Relaxed structures: CuSn with Zn on 5 of 10 Cu sites and In on 4 of 10 Sn sites

The cell and atoms relaxed within their starting symmetry. The learned potential PET-MAD chose the sites of any additives.

The crystal (Cu5In4Sn6Zn5), relaxed in r2SCAN:
20
Lattice="6.5904 -0.0016 -0.1094 -0.0018 7.4183 -0.0023 -0.1945 -3.7117 8.1305" pbc="T T T"
Zn 3.299 3.707 -0.05
Cu 0 7.406 -0.002
Sn 0.857 4.954 0.697
Sn 4.362 6.187 0.821
Cu 5.242 3.719 1.523
Zn 1.93 0.007 1.612
In 6.092 1.243 2.25
Sn 3.035 2.467 2.484
Cu 3.874 -0.01 3.184
Zn 0.595 3.721 3.227
In 4.738 4.943 3.894
Sn 1.662 -1.234 4.149
Zn 5.812 -0.007 4.781
Cu 2.514 3.706 4.829
In 3.378 1.23 5.543
Sn 0.29 2.47 5.756
Zn 4.454 3.69 6.421
Cu 1.152 0.005 6.497
In 2.028 -2.473 7.195
Sn 5.527 -1.261 7.302
